Relaxed surfaces of Cu3PSe4 (Pmn21)

Miller indices refer to the conventional cell with roughly a = 7.7 Å, b = 6.7 Å, c = 6.4 Å. A slab's termination, or an adsorbate's site, needn't be the most stable one. Unless it was free, the lattice is the bulk crystal's, which may come from another functional.

A (110) slab (18 Cu, 6 P and 24 Se atoms), relaxed in r2SCAN:
48
Lattice="6.3771 0 0 0 10.1667 0 0 0 28.2718" pbc="T T F"
Se 0.782 2.365 7.037
Se 3.994 9.973 7.538
Cu 2.942 1.893 7.821
Cu 6.169 0.497 8.049
Se 0.75 5.767 8.271
Se 4.132 3.808 8.429
P 0.049 3.69 8.684
Cu 2.92 5.69 9.064
Se 0.984 9.268 9.472
P 3.255 9.423 9.57
Cu 0.127 7.131 10.109
Se 4.105 7.372 10.095
Cu 3.151 2.965 10.456
Se 0.774 2.943 10.724
Cu 0.014 0.64 11.034
Se 3.992 0.763 11.098
Cu 3.257 6.564 12.206
Se 0.858 6.589 12.285
Se 3.96 4.265 12.407
Cu 6.329 4.375 12.457
Cu 3.178 0.043 13.221
Se 0.786 10.15 13.3
P 0.032 8.063 13.799
Se 4.14 8.113 13.818
Se 0.951 3.529 14.454
P 3.22 3.579 14.473
Se 3.975 1.493 14.971
Cu 6.367 1.433 15.051
Cu 3.141 7.267 15.815
Se 0.772 7.377 15.865
Se 4.047 5.054 15.987
Cu 0.069 5.079 16.065
Se 0.803 0.713 17.174
Cu 3.202 0.835 17.238
Se 3.963 8.7 17.547
Cu 6.339 8.678 17.815
Se 0.917 4.27 18.177
Cu 3.316 4.512 18.163
P 0.067 2.22 18.702
Se 4.172 2.374 18.8
Cu 6.108 5.952 19.208
P 3.238 7.952 19.588
Se 0.944 7.834 19.842
Se 3.939 5.875 20.001
Cu 2.98 0.978 20.222
Cu 6.13 9.749 20.45
Se 0.805 1.67 20.733
Se 3.971 9.278 21.234

A (120) slab (24 Cu, 8 P and 32 Se atoms), relaxed in r2SCAN:
64
Lattice="6.3771 0 0 0 16.7356 0 0 0 27.3795" pbc="T T F"
Se 3.983 0.608 7.089
Se 0.793 3.24 7.372
Cu 6.132 1.184 7.792
Cu 2.943 2.516 8.006
Se 0.974 16.068 8.504
Se 3.957 14.011 8.583
P 3.255 16.125 8.821
Se 4.131 4.173 9.157
P 0.057 3.989 9.34
Cu 6.105 14.338 9.391
Se 0.762 6.093 9.578
Se 3.962 10.433 10.109
Cu 2.952 5.834 10.282
Cu 0.009 0.269 10.533
Cu 3.362 12.729 10.53
Se 3.983 0.397 10.741
Se 0.921 12.819 10.713
Cu 3.156 2.693 10.794
Cu 6.113 10.818 10.872
Se 0.769 2.594 11.014
Cu 0.113 6.892 11.717
Se 4.102 7.147 11.789
Se 1.008 9.112 11.79
P 3.264 9.288 11.9
P 0.05 13.711 12.602
Se 4.151 13.722 12.572
Cu 3.173 15.891 12.61
Se 0.781 15.857 12.66
Se 3.965 3.443 13.018
Cu 6.342 3.474 13.093
Se 0.871 5.655 13.567
Cu 3.275 5.732 13.615
Cu 0.087 10.14 13.764
Se 4.059 10.217 13.813
Cu 3.154 12.398 14.287
Se 0.776 12.429 14.361
Se 3.969 0.015 14.719
Se 0.963 2.15 14.808
P 3.239 2.161 14.778
Cu 6.361 16.717 14.769
P 0.075 6.584 15.479
Se 4.197 6.761 15.589
Se 0.913 8.725 15.59
Cu 3.302 8.98 15.663
Se 3.958 13.279 16.366
Cu 2.924 5.054 16.508
Cu 6.345 13.179 16.585
Se 0.795 15.475 16.638
Se 4.109 3.053 16.666
Cu 0.173 3.143 16.849
Cu 3.197 15.603 16.847
Cu 6.141 10.038 17.098
Se 0.774 5.439 17.271
Se 3.951 9.779 17.802
Cu 2.916 1.535 17.989
P 3.246 11.884 18.04
Se 0.942 11.7 18.223
P 0.067 16.482 18.559
Se 0.769 1.862 18.796
Se 4.162 16.539 18.875
Cu 6.132 13.356 19.374
Cu 2.943 14.688 19.587
Se 3.982 12.632 20.008
Se 0.795 15.264 20.29

A (010) slab (12 Cu, 4 P and 16 Se atoms), relaxed in r2SCAN:
32
Lattice="6.3771 0 0 0 7.675 0 0 0 25.2895" pbc="T T F"
Se 3.936 1.829 7.013
Se 3.936 5.846 7.013
Se 0.97 0 7.874
Cu 6.078 1.944 7.854
Cu 6.078 5.731 7.854
P 3.246 0 8.141
Cu 3.39 3.838 8.256
Se 0.932 3.838 8.434
Cu 0.033 0 10.1
Se 4.01 0 10.29
P 0.057 3.838 10.515
Se 4.155 3.838 10.537
Se 0.781 1.934 11.533
Cu 3.164 1.89 11.482
Se 0.781 5.741 11.533
Cu 3.164 5.785 11.482
Se 3.97 1.903 13.757
Cu 6.352 1.947 13.807
Cu 6.352 5.728 13.807
Se 3.97 5.772 13.757
Se 0.967 0 14.753
P 3.246 0 14.774
Se 0.822 3.838 14.999
Cu 3.221 3.838 15.189
Se 4.121 0 16.855
Cu 0.202 0 17.034
P 0.057 3.838 17.149
Cu 2.89 1.893 17.436
Se 4.159 3.838 17.416
Cu 2.89 5.782 17.436
Se 0.747 2.008 18.276
Se 0.747 5.667 18.276

A (100) slab (12 Cu, 4 P and 16 Se atoms), relaxed in r2SCAN with the first 16 atoms held:
32
Lattice="6.3771 0 0 0 6.6675 0 0 0 27.6274" pbc="T T F"
Cu 0.023 1.025 10.908
Se 3.996 0.969 10.908
Se 0.931 5.477 10.908
P 3.204 5.517 10.908
Cu 3.146 2.162 12.8
Se 3.956 4.427 12.77
Se 0.768 2.241 12.882
Cu 6.335 4.506 12.853
P 0.016 1.15 14.745
Se 4.119 1.191 14.745
Cu 3.211 5.642 14.745
Se 0.807 5.698 14.745
Se 0.768 2.241 16.608
Cu 6.335 4.506 16.637
Cu 3.146 2.162 16.69
Se 3.956 4.427 16.72
Se 4.127 1.211 6.893
P 0.01 1.153 7.026
Se 0.709 5.681 7.02
Cu 2.91 6.045 7.689
Cu 3.14 2.045 8.886
Cu 6.364 4.461 8.944
Se 0.756 2.195 8.961
Se 3.967 4.408 9.07
P 3.212 5.503 18.587
Se 0.901 5.55 18.605
Se 3.96 0.986 18.657
Cu 0.044 1.184 18.708
Cu 6.348 3.741 19.755
Cu 2.634 2.506 19.976
Se 4.058 4.359 20.306
Se 0.635 1.864 20.869
